Relaxed crystal structures

IOF3 (P212121), relaxed in r2SCAN+rVV10:
{"group": "P2_12_12_1", "cell": {"a": 4.955, "b": 5.37, "c": 11.131}, "sites": [["I", "4a", 0.1563, 0.0667, 0.0903], ["O", "4a", 0.1853, 0.6578, 0.5315], ["F", "4a", 0.0336, 0.2812, 0.2197], ["F", "4a", 0.038, 0.0082, 0.684], ["F", "4a", 0.1786, 0.1222, 0.4611]]}

Si2O3I2 (P321), relaxed in r2SCAN+rVV10:
{"group": "P321", "cell": {"a": 4.93, "c": 9}, "sites": [["Si", "2d", "1/3", "2/3", 0.0614], ["I", "2d", "1/3", "2/3", 0.3298], ["O", "3e", 0.3933, 0, 0]]}

NaIO2F2 (P2/c), relaxed in r2SCAN+rVV10:
{"group": "P2/c", "cell": {"a": 4.897, "b": 6.749, "c": 5.718, "beta": 93.18}, "sites": [["Na", "2f", 0.5, 0.6284, 0.25], ["I", "2e", 0, 0.2035, 0.25], ["O", "4g", 0.2364, 0.3669, 0.3951], ["F", "4g", 0.2243, 0.1738, 0.9613]]}

NaIO2F2 (Cmcm), relaxed in r2SCAN+rVV10:
{"group": "Cmcm", "cell": {"a": 6.901, "b": 7.198, "c": 7.293}, "sites": [["Na", "4a", 0, 0, 0], ["I", "4c", 0, 0.467, 0.25], ["O", "8f", 0, 0.3114, 0.0596], ["F", "8g", 0.2947, 0.4647, 0.25]]}

LiIO2F2 (Cmcm), relaxed in r2SCAN+rVV10:
{"group": "Cmcm", "cell": {"a": 6.669, "b": 6.556, "c": 7.079}, "sites": [["Li", "4a", 0, 0, 0], ["I", "4c", 0, 0.4629, 0.25], ["O", "8f", 0, 0.2921, 0.0529], ["F", "8g", 0.3046, 0.4544, 0.25]]}

MgI2O4F4 (C2/m), relaxed in r2SCAN:
{"group": "C2/m", "cell": {"a": 6.812, "b": 6.785, "c": 7.26, "beta": 93.09}, "sites": [["Mg", "2a", 0, 0, 0], ["I", "4i", 0.4665, 0, 0.2446], ["O", "4i", 0.2984, 0, 0.0433], ["O", "4i", 0.301, 0, 0.4228], ["F", "8j", 0.4692, 0.301, 0.2071]]}

LiIO2F2 (Imma), relaxed in r2SCAN+rVV10:
{"group": "Imma", "cell": {"a": 6.717, "b": 6.995, "c": 6.498}, "sites": [["Li", "4a", 0, 0, 0], ["I", "4e", 0, 0.25, 0.4883], ["O", "8h", 0, 0.0585, 0.3034], ["F", "8i", 0.3051, 0.25, 0.52]]}

LiIO2F2 (P21), relaxed in r2SCAN+rVV10:
{"group": "P2_1", "cell": {"a": 7.779, "b": 5.079, "c": 5.714, "beta": 134.15}, "sites": [["Li", "2a", 0.4204, 0.023, 0.6377], ["I", "2a", 0.1215, 0.0351, 0.8672], ["O", "2a", 0.3219, 0.2271, 0.2347], ["O", "2a", 0.1559, 0.1947, 0.6251], ["F", "2a", 0.3782, 0.78, 0.0193], ["F", "2a", 0.8356, 0.2743, 0.6804]]}

LiIO2F2 (Pnna), relaxed in r2SCAN:
{"group": "Pnna", "cell": {"a": 6.474, "b": 7.279, "c": 6.894}, "sites": [["Li", "4c", 0.25, 0, 0.2103], ["I", "4d", 0.7056, 0.25, 0.25], ["O", "8e", 0.0359, 0.0585, 0.7239], ["F", "8e", 0.1982, 0.2133, 0.0422]]}
